Relaxed crystal structures

Pd9HgTlPb (I4mm), relaxed in r2SCAN:
{"group": "I4mm", "cell": {"a": 4.1, "c": 23.553}, "sites": [["Pd", "2a", 0, 0, 0], ["Pd", "2a", 0, 0, 0.1675], ["Pd", "2a", 0, 0, 0.3359], ["Pd", "4b", 0, 0.5, 0.084], ["Pd", "4b", 0, 0.5, 0.2509], ["Pd", "4b", 0, 0.5, 0.4178], ["Hg", "2a", 0, 0, 0.6668], ["Tl", "2a", 0, 0, 0.5021], ["Pb", "2a", 0, 0, 0.8329]]}

PdTl2 (Fm-3m), relaxed in r2SCAN:
{"group": "Fm-3m", "cell": {"a": 6.653}, "sites": [["Pd", "4a", 0, 0, 0], ["Tl", "8c", 0.25, 0.25, 0.25]]}

PdTlPb (F-43m), relaxed in PBEsol:
{"group": "F-43m", "cell": {"a": 6.619}, "sites": [["Pd", "4a", 0, 0, 0], ["Tl", "4c", 0.25, 0.25, 0.25], ["Pb", "4d", 0.75, 0.75, 0.75]]}

PdHg2 (Fm-3m), relaxed in PBEsol:
{"group": "Fm-3m", "cell": {"a": 6.359}, "sites": [["Pd", "4a", 0, 0, 0], ["Hg", "8c", 0.25, 0.25, 0.25]]}

PdTl (P6/mmm), relaxed in PBEsol:
{"group": "P6/mmm", "cell": {"a": 5.626, "c": 4.609}, "sites": [["Pd", "3f", 0.5, 0, 0], ["Tl", "1a", 0, 0, 0], ["Tl", "2d", "1/3", "2/3", 0.5]]}

Pd2HgTl (Fm-3m), relaxed in PBEsol:
{"group": "Fm-3m", "cell": {"a": 6.556}, "sites": [["Pd", "8c", 0.25, 0.25, 0.25], ["Hg", "4a", 0, 0, 0], ["Tl", "4b", 0.5, 0.5, 0.5]]}

PdPb (P63/mmc), relaxed in PBEsol:
{"group": "P6_3/mmc", "cell": {"a": 4.241, "c": 5.516}, "sites": [["Pd", "2a", 0, 0, 0], ["Pb", "2c", "1/3", "2/3", 0.25]]}
